Relaxed structures from a DFT study of SiH2I2 adsorbed on bare RuAl(110)

They can include metastable forms and reference structures, such as a clean host or a free molecule. Learned potentials proposed many of the starting structures, and made any amorphous part.

A slab (Al32H2I2Ru32Si), relaxed in r2SCAN+rVV10 with the first 32 atoms held:
69
Lattice="11.9071 0 0 -5.9535 8.4196 0 0 0 27" pbc="T T F"
Al 1.488 0 5
Al 4.465 0 5
Al 7.442 0 5
Al 10.419 0 5
Ru 0 2.105 5
Ru 2.977 2.105 5
Ru 5.954 2.105 5
Ru 8.93 2.105 5
Al -1.488 4.21 5
Al 1.488 4.21 5
Al 4.465 4.21 5
Al 7.442 4.21 5
Ru -2.977 6.315 5
Ru 0 6.315 5
Ru 2.977 6.315 5
Ru 5.954 6.315 5
Ru 0 0 7.105
Ru 2.977 0 7.105
Ru 5.954 0 7.105
Ru 8.93 0 7.105
Al -1.488 2.105 7.105
Al 1.488 2.105 7.105
Al 4.465 2.105 7.105
Al 7.442 2.105 7.105
Ru -2.977 4.21 7.105
Ru 0 4.21 7.105
Ru 2.977 4.21 7.105
Ru 5.954 4.21 7.105
Al -4.465 6.315 7.105
Al -1.488 6.315 7.105
Al 1.488 6.315 7.105
Al 4.465 6.315 7.105
Al 4.456 0 9.175
Al 7.442 0.001 9.183
Ru 0.004 2.103 9.204
Ru 2.975 2.114 9.21
Ru 5.957 2.104 9.19
Ru 8.93 2.092 9.194
Al -1.517 4.208 9.172
Al 1.502 4.211 9.219
Al 4.479 4.21 9.22
Al 7.45 4.204 9.177
Ru -2.974 6.321 9.182
Ru 0.006 6.314 9.204
Ru 2.968 6.304 9.209
Ru 5.956 6.31 9.178
Al -4.461 8.413 9.237
Al 4.473 8.412 9.178
Al 4.488 6.349 11.248
Al 7.442 6.29 11.238
Ru 5.929 0.005 11.258
Ru 8.942 0.01 11.269
Al 1.498 2.127 11.267
Al 4.457 2.083 11.265
Al 7.435 2.088 11.292
Al 10.432 2.081 11.283
Ru 5.986 4.209 11.337
Ru 8.909 4.196 11.31
Al -1.51 6.32 11.273
Al 1.49 6.347 11.299
Ru 5.954 8.404 11.349
Ru -0.035 4.223 11.363
Ru -2.962 8.401 11.367
Ru 3.003 4.234 11.535
H -1.476 3.91 12.311
Si 1.342 4.201 13.113
I 1.475 0.281 13.614
I 4.694 4.144 13.665
H 1.36 4.195 14.606

A slab (Al32H2I2Ru32Si), relaxed in r2SCAN+rVV10 with the first 32 atoms held:
69
Lattice="11.9071 0 0 -5.9535 8.4196 0 0 0 27" pbc="T T F"
Al 1.488 0 5
Al 4.465 0 5
Al 7.442 0 5
Al 10.419 0 5
Ru 0 2.105 5
Ru 2.977 2.105 5
Ru 5.954 2.105 5
Ru 8.93 2.105 5
Al -1.488 4.21 5
Al 1.488 4.21 5
Al 4.465 4.21 5
Al 7.442 4.21 5
Ru -2.977 6.315 5
Ru 0 6.315 5
Ru 2.977 6.315 5
Ru 5.954 6.315 5
Ru 0 0 7.105
Ru 2.977 0 7.105
Ru 5.954 0 7.105
Ru 8.93 0 7.105
Al -1.488 2.105 7.105
Al 1.488 2.105 7.105
Al 4.465 2.105 7.105
Al 7.442 2.105 7.105
Ru -2.977 4.21 7.105
Ru 0 4.21 7.105
Ru 2.977 4.21 7.105
Ru 5.954 4.21 7.105
Al -4.465 6.315 7.105
Al -1.488 6.315 7.105
Al 1.488 6.315 7.105
Al 4.465 6.315 7.105
Al 1.491 0.003 9.188
Al 4.462 0.002 9.188
Al 7.451 0.001 9.208
Al 10.411 0.001 9.211
Ru 0 2.105 9.186
Ru 2.977 2.11 9.198
Ru 5.953 2.106 9.189
Ru 8.93 2.1 9.197
Al -1.491 4.208 9.187
Al 1.497 4.21 9.207
Al 4.456 4.21 9.211
Al 7.445 4.208 9.188
Ru -2.977 6.315 9.189
Ru -0.008 6.316 9.183
Ru 2.978 6.315 9.194
Ru 5.962 6.315 9.182
Al 1.483 6.321 11.234
Al 4.481 6.309 11.232
Ru 0.029 0.003 11.279
Ru 5.929 0.001 11.274
Al -1.486 2.103 11.265
Al 1.486 2.12 11.269
Al 4.463 2.11 11.273
Al 7.447 2.092 11.274
Ru -2.974 4.217 11.287
Ru -0.025 4.216 11.277
Ru 5.984 4.202 11.275
Al -4.463 6.313 11.288
Al -1.496 6.32 11.286
Ru -2.981 8.415 11.287
Ru 2.975 4.215 11.402
Ru 2.986 8.415 11.399
I 3.132 4.273 14.095
I 3.179 8.361 14.091
H 0.639 6.349 14.45
Si 2.032 6.33 14.947
H 2.147 6.328 16.424

A slab (Al32H2I2Ru32Si), relaxed in r2SCAN+rVV10 with the first 32 atoms held:
69
Lattice="11.9071 0 0 -5.9535 8.4196 0 0 0 27" pbc="T T F"
Al 1.488 0 5
Al 4.465 0 5
Al 7.442 0 5
Al 10.419 0 5
Ru 0 2.105 5
Ru 2.977 2.105 5
Ru 5.954 2.105 5
Ru 8.93 2.105 5
Al -1.488 4.21 5
Al 1.488 4.21 5
Al 4.465 4.21 5
Al 7.442 4.21 5
Ru -2.977 6.315 5
Ru 0 6.315 5
Ru 2.977 6.315 5
Ru 5.954 6.315 5
Ru 0 0 7.105
Ru 2.977 0 7.105
Ru 5.954 0 7.105
Ru 8.93 0 7.105
Al -1.488 2.105 7.105
Al 1.488 2.105 7.105
Al 4.465 2.105 7.105
Al 7.442 2.105 7.105
Ru -2.977 4.21 7.105
Ru 0 4.21 7.105
Ru 2.977 4.21 7.105
Ru 5.954 4.21 7.105
Al -4.465 6.315 7.105
Al -1.488 6.315 7.105
Al 1.488 6.315 7.105
Al 4.465 6.315 7.105
Al 1.481 0.004 9.18
Al 4.465 0 9.189
Al 10.419 0 9.241
Ru 0.004 2.098 9.186
Ru 2.976 2.095 9.19
Ru 5.955 2.105 9.205
Ru 8.924 2.102 9.203
Al -1.466 4.213 9.175
Al 1.488 4.21 9.187
Al 4.442 4.206 9.175
Al 7.442 4.21 9.214
Ru -2.979 6.315 9.205
Ru 0.001 6.325 9.19
Ru 2.973 6.322 9.186
Ru 5.96 6.318 9.203
Al 1.496 8.416 9.18
Al 10.42 2.095 11.233
Al 4.464 6.325 11.233
Ru 2.941 0.021 11.269
Al 1.479 2.131 11.288
Al 4.468 2.067 11.287
Al 7.446 2.091 11.289
Ru 0.004 4.211 11.316
Ru 2.973 4.209 11.316
Al -4.469 6.329 11.289
Al 1.498 6.289 11.287
Al -1.491 6.354 11.286
Ru 0.035 8.4 11.27
Ru 0.019 0.017 11.375
Ru -2.943 4.21 11.399
Ru 5.92 4.21 11.398
Ru 2.958 8.403 11.375
H -1.492 3.84 12.34
H 4.469 4.581 12.339
Si 7.442 4.209 13.066
I 10.419 0.001 13.622
I 7.435 4.205 15.507

A slab (Al32H2I2Ru32Si), relaxed in r2SCAN+rVV10 with the first 32 atoms held:
69
Lattice="11.9071 0 0 -5.9535 8.4196 0 0 0 27" pbc="T T F"
Al 1.488 0 5
Al 4.465 0 5
Al 7.442 0 5
Al 10.419 0 5
Ru 0 2.105 5
Ru 2.977 2.105 5
Ru 5.954 2.105 5
Ru 8.93 2.105 5
Al -1.488 4.21 5
Al 1.488 4.21 5
Al 4.465 4.21 5
Al 7.442 4.21 5
Ru -2.977 6.315 5
Ru 0 6.315 5
Ru 2.977 6.315 5
Ru 5.954 6.315 5
Ru 0 0 7.105
Ru 2.977 0 7.105
Ru 5.954 0 7.105
Ru 8.93 0 7.105
Al -1.488 2.105 7.105
Al 1.488 2.105 7.105
Al 4.465 2.105 7.105
Al 7.442 2.105 7.105
Ru -2.977 4.21 7.105
Ru 0 4.21 7.105
Ru 2.977 4.21 7.105
Ru 5.954 4.21 7.105
Al -4.465 6.315 7.105
Al -1.488 6.315 7.105
Al 1.488 6.315 7.105
Al 4.465 6.315 7.105
Al 1.493 0.008 9.178
Al 4.464 0.007 9.236
Ru -0.008 2.119 9.209
Ru 2.977 2.111 9.176
Ru 5.957 2.094 9.182
Ru 8.937 2.103 9.205
Al -1.479 4.21 9.22
Al 1.501 4.213 9.219
Al 4.475 4.213 9.178
Al 7.414 4.209 9.173
Ru -2.975 6.317 9.204
Ru -0.004 6.307 9.209
Ru 2.982 6.313 9.19
Ru 5.954 6.325 9.194
Al 1.482 8.418 9.178
Al 4.47 8.418 9.183
Al 1.504 2.077 11.249
Al 4.463 2.131 11.236
Al 7.423 2.086 11.275
Al 10.427 2.076 11.298
Ru 3.004 4.205 11.336
Ru 5.937 4.215 11.312
Al -4.453 6.335 11.284
Al -1.489 6.293 11.265
Al 1.485 6.348 11.264
Al 4.465 6.324 11.291
Ru -5.939 8.409 11.274
Ru 2.967 8.414 11.259
Ru 2.968 0.025 11.351
Ru 5.956 0.013 11.361
Ru 8.894 4.194 11.365
Ru 0.028 4.195 11.533
H 7.457 4.501 12.318
Si -1.635 4.214 13.112
I -1.507 8.129 13.61
I 1.712 4.342 13.661
H -1.609 4.215 14.606

A slab (Al32H2I2Ru32Si), relaxed in r2SCAN+rVV10 with the first 32 atoms held:
69
Lattice="11.9071 0 0 -5.9535 8.4196 0 0 0 27" pbc="T T F"
Al 1.488 0 5
Al 4.465 0 5
Al 7.442 0 5
Al 10.419 0 5
Ru 0 2.105 5
Ru 2.977 2.105 5
Ru 5.954 2.105 5
Ru 8.93 2.105 5
Al -1.488 4.21 5
Al 1.488 4.21 5
Al 4.465 4.21 5
Al 7.442 4.21 5
Ru -2.977 6.315 5
Ru 0 6.315 5
Ru 2.977 6.315 5
Ru 5.954 6.315 5
Ru 0 0 7.105
Ru 2.977 0 7.105
Ru 5.954 0 7.105
Ru 8.93 0 7.105
Al -1.488 2.105 7.105
Al 1.488 2.105 7.105
Al 4.465 2.105 7.105
Al 7.442 2.105 7.105
Ru -2.977 4.21 7.105
Ru 0 4.21 7.105
Ru 2.977 4.21 7.105
Ru 5.954 4.21 7.105
Al -4.465 6.315 7.105
Al -1.488 6.315 7.105
Al 1.488 6.315 7.105
Al 4.465 6.315 7.105
Al 1.495 0.002 9.178
Al 10.414 0.002 9.183
Ru -0.005 2.106 9.19
Ru 2.981 2.112 9.209
Ru 5.952 2.102 9.204
Ru 8.93 2.094 9.194
Al -1.498 4.206 9.178
Al 1.476 4.207 9.219
Al 4.456 4.209 9.219
Al 7.47 4.21 9.173
Ru -2.98 6.325 9.182
Ru 0 6.309 9.177
Ru 2.985 6.3 9.209
Ru 5.947 6.317 9.205
Al -1.486 8.412 9.236
Al 1.484 8.411 9.178
Al -1.487 6.288 11.237
Al 1.473 6.342 11.249
Ru 0.009 0.005 11.259
Ru 8.916 0.011 11.274
Al 1.493 2.071 11.264
Al 4.467 2.127 11.264
Al 7.428 2.085 11.284
Al 10.419 2.095 11.292
Ru -2.961 4.204 11.311
Ru -0.027 4.214 11.335
Al -4.445 6.333 11.274
Al 4.456 6.343 11.298
Ru 5.991 4.227 11.365
Ru -2.978 8.406 11.36
Ru 0.009 8.394 11.351
Ru 2.95 4.224 11.533
H 7.426 3.933 12.321
Si 4.613 4.203 13.113
I 4.483 0.294 13.61
I 1.264 4.071 13.66
H 4.59 4.203 14.606

A slab (Al32H2I2Ru32Si), relaxed in rev-vdW-DF2 with the first 32 atoms held:
69
Lattice="11.9714 0 0 -5.9857 8.465 0 0 0 27.1458" pbc="T T F"
Al 1.496 0 5.027
Al 4.489 0 5.027
Al 7.482 0 5.027
Al 10.475 0 5.027
Ru 0 2.116 5.027
Ru 2.993 2.116 5.027
Ru 5.986 2.116 5.027
Ru 8.978 2.116 5.027
Al -1.496 4.233 5.027
Al 1.496 4.233 5.027
Al 4.489 4.233 5.027
Al 7.482 4.233 5.027
Ru -2.993 6.349 5.027
Ru 0 6.349 5.027
Ru 2.993 6.349 5.027
Ru 5.986 6.349 5.027
Ru 0 0 7.143
Ru 2.993 0 7.143
Ru 5.986 0 7.143
Ru 8.978 0 7.143
Al -1.496 2.116 7.143
Al 1.496 2.116 7.143
Al 4.489 2.116 7.143
Al 7.482 2.116 7.143
Ru -2.993 4.233 7.143
Ru 0 4.233 7.143
Ru 2.993 4.233 7.143
Ru 5.986 4.233 7.143
Al -4.489 6.349 7.143
Al -1.496 6.349 7.143
Al 1.496 6.349 7.143
Al 4.489 6.349 7.143
Al 1.498 0.003 9.229
Al 4.486 0.002 9.229
Ru 0 2.116 9.235
Ru 2.993 2.123 9.248
Ru 5.985 2.117 9.238
Ru 8.978 2.11 9.248
Al -1.499 4.23 9.228
Al 7.484 4.23 9.229
Ru -2.993 6.348 9.238
Ru -0.009 6.349 9.231
Ru 2.994 6.349 9.242
Ru 5.995 6.349 9.231
Al 7.492 0 9.253
Al 10.466 0 9.255
Al 1.506 4.232 9.252
Al 4.479 4.233 9.256
Ru 0.032 0.002 11.323
Al -1.494 2.113 11.347
Ru -2.992 4.237 11.326
Ru -0.029 4.237 11.321
Ru 6.02 4.226 11.32
Al 4.508 6.343 11.308
Al 1.488 6.352 11.305
Ru -2.996 8.46 11.326
Ru -0.029 8.463 11.318
Al 1.494 2.13 11.351
Al 4.489 2.121 11.355
Al 7.484 2.101 11.358
Ru 2.991 4.239 11.444
Al -4.486 6.347 11.373
Al -1.505 6.351 11.371
Ru 3 8.458 11.442
I 3.19 8.411 14.148
I 3.141 4.289 14.151
H 0.629 6.385 14.514
Si 2.03 6.364 15.015
H 2.146 6.361 16.502

A slab (Al32H2I2Ru32Si), relaxed in vdW-DF2 with the first 32 atoms held:
69
Lattice="12.2309 0 0 -6.1155 8.6486 0 0 0 27.7344" pbc="T T F"
Al 1.528 0 5.136
Al 4.586 0 5.136
Al 7.644 0 5.136
Al 10.702 0 5.136
Ru 0 2.162 5.136
Ru 3.058 2.162 5.136
Ru 6.116 2.162 5.136
Ru 9.173 2.162 5.136
Al -1.529 4.324 5.136
Al 1.529 4.324 5.136
Al 4.586 4.324 5.136
Al 7.644 4.324 5.136
Ru -3.058 6.487 5.136
Ru 0 6.487 5.136
Ru 3.058 6.487 5.136
Ru 6.116 6.487 5.136
Ru 0 0 7.298
Ru 3.058 0 7.298
Ru 6.116 0 7.298
Ru 9.173 0 7.298
Al -1.528 2.162 7.298
Al 1.529 2.162 7.298
Al 4.586 2.162 7.298
Al 7.644 2.162 7.298
Ru -3.058 4.324 7.298
Ru 0 4.324 7.298
Ru 3.058 4.324 7.298
Ru 6.116 4.324 7.298
Al -4.586 6.487 7.298
Al -1.528 6.487 7.298
Al 1.529 6.487 7.298
Al 4.586 6.487 7.298
Al 1.532 0.002 9.426
Al 4.583 0.003 9.427
Ru 0 2.162 9.43
Ru 3.058 2.17 9.446
Ru 6.115 2.163 9.433
Ru 9.173 2.154 9.445
Al -1.532 4.322 9.426
Al 7.648 4.322 9.426
Ru -3.057 6.486 9.436
Ru -0.009 6.486 9.424
Ru 3.059 6.487 9.441
Ru 6.125 6.487 9.425
Al 7.659 0.001 9.456
Al 10.688 0 9.457
Al 1.543 4.324 9.455
Al 4.572 4.325 9.458
Al 1.515 6.491 11.534
Al 4.607 6.481 11.543
Ru 0.03 0.002 11.568
Al -1.526 2.158 11.586
Al 1.525 2.174 11.588
Al 4.587 2.167 11.595
Al 7.645 2.15 11.594
Ru -3.056 4.33 11.577
Ru -0.027 4.328 11.567
Ru 6.148 4.319 11.564
Al -4.583 6.484 11.613
Al -1.536 6.49 11.613
Ru -3.061 8.644 11.577
Ru -0.027 8.648 11.564
Ru 3.054 4.328 11.703
Ru 3.064 8.645 11.701
I 3.173 4.376 14.647
I 3.205 8.601 14.648
H 0.676 6.511 15.069
Si 2.078 6.497 15.535
H 2.195 6.495 17.009

A slab (Al32H2I2Ru32Si), relaxed in rev-vdW-DF2 with the first 32 atoms held:
69
Lattice="11.9714 0 0 -5.9857 8.465 0 0 0 27.1458" pbc="T T F"
Al 1.496 0 5.027
Al 4.489 0 5.027
Al 7.482 0 5.027
Al 10.475 0 5.027
Ru 0 2.116 5.027
Ru 2.993 2.116 5.027
Ru 5.986 2.116 5.027
Ru 8.978 2.116 5.027
Al -1.496 4.233 5.027
Al 1.496 4.233 5.027
Al 4.489 4.233 5.027
Al 7.482 4.233 5.027
Ru -2.993 6.349 5.027
Ru 0 6.349 5.027
Ru 2.993 6.349 5.027
Ru 5.986 6.349 5.027
Ru 0 0 7.143
Ru 2.993 0 7.143
Ru 5.986 0 7.143
Ru 8.978 0 7.143
Al -1.496 2.116 7.143
Al 1.496 2.116 7.143
Al 4.489 2.116 7.143
Al 7.482 2.116 7.143
Ru -2.993 4.233 7.143
Ru 0 4.233 7.143
Ru 2.993 4.233 7.143
Ru 5.986 4.233 7.143
Al -4.489 6.349 7.143
Al -1.496 6.349 7.143
Al 1.496 6.349 7.143
Al 4.489 6.349 7.143
Al 1.503 0.009 9.226
Al 7.475 0.001 9.227
Al 10.478 -0.001 9.225
Ru 2.992 2.124 9.224
Ru 5.989 2.108 9.23
Al 4.497 4.237 9.227
Al 7.46 4.233 9.221
Ru 2.998 6.347 9.238
Ru -2.993 6.35 9.248
Ru 5.985 6.359 9.241
Al 4.488 0.009 9.277
Ru -0.008 2.133 9.257
Ru 8.985 2.119 9.252
Al -1.487 4.233 9.273
Al 1.504 4.236 9.266
Ru -0.003 6.34 9.251
Al 1.509 2.079 11.329
Al 4.49 2.16 11.315
Al -1.495 6.329 11.318
Al 1.485 6.393 11.338
Ru 2.99 8.456 11.302
Ru 5.992 8.454 11.314
Ru 2.996 0.029 11.393
Ru 5.978 0.017 11.404
Al 7.468 2.089 11.358
Al 10.481 2.086 11.368
Ru 3.006 4.233 11.376
Ru 5.988 4.243 11.354
Ru 8.938 4.22 11.428
Al 4.49 6.348 11.376
Al -4.47 6.385 11.363
Ru 0.029 4.221 11.593
H 7.5 4.489 12.408
Si -1.642 4.26 13.186
I 1.731 4.329 13.737
I -1.518 8.186 13.682
H -1.609 4.261 14.69

A slab (Al32H2I2Ru32Si), relaxed in vdW-DF2 with the first 32 atoms held:
69
Lattice="12.2309 0 0 -6.1155 8.6486 0 0 0 27.7344" pbc="T T F"
Al 1.528 0 5.136
Al 4.586 0 5.136
Al 7.644 0 5.136
Al 10.702 0 5.136
Ru 0 2.162 5.136
Ru 3.058 2.162 5.136
Ru 6.116 2.162 5.136
Ru 9.173 2.162 5.136
Al -1.529 4.324 5.136
Al 1.529 4.324 5.136
Al 4.586 4.324 5.136
Al 7.644 4.324 5.136
Ru -3.058 6.487 5.136
Ru 0 6.487 5.136
Ru 3.058 6.487 5.136
Ru 6.116 6.487 5.136
Ru 0 0 7.298
Ru 3.058 0 7.298
Ru 6.116 0 7.298
Ru 9.173 0 7.298
Al -1.528 2.162 7.298
Al 1.529 2.162 7.298
Al 4.586 2.162 7.298
Al 7.644 2.162 7.298
Ru -3.058 4.324 7.298
Ru 0 4.324 7.298
Ru 3.058 4.324 7.298
Ru 6.116 4.324 7.298
Al -4.586 6.487 7.298
Al -1.528 6.487 7.298
Al 1.529 6.487 7.298
Al 4.586 6.487 7.298
Al 1.537 0.008 9.432
Ru 3.056 2.166 9.415
Ru 6.119 2.15 9.424
Al 4.593 4.328 9.434
Al 7.62 4.32 9.414
Ru -3.059 6.483 9.447
Ru -0.002 6.467 9.449
Ru 3.062 6.481 9.432
Ru 6.116 6.491 9.436
Al 1.517 8.647 9.434
Al 4.59 8.644 9.422
Al 4.586 0.005 9.481
Ru -0.008 2.186 9.456
Ru 9.18 2.167 9.452
Al -1.523 4.322 9.484
Al 1.542 4.325 9.465
Al 4.587 2.232 11.531
Al -1.519 6.449 11.537
Ru 3.084 0.023 11.649
Al 1.545 2.099 11.554
Al 7.628 2.116 11.595
Al 10.71 2.128 11.597
Ru 3.051 4.325 11.627
Ru 6.138 4.33 11.605
Al 1.512 6.544 11.565
Al 4.588 6.47 11.61
Al -4.565 6.55 11.591
Ru 3.06 8.633 11.551
Ru 6.111 8.633 11.565
Ru 6.087 0.013 11.663
Ru 9.13 4.31 11.708
Ru 0.038 4.308 11.896
H 7.664 4.77 12.639
Si -1.68 4.325 13.485
I -1.565 8.486 14.116
I 1.832 4.36 14.163
H -1.662 4.324 14.98
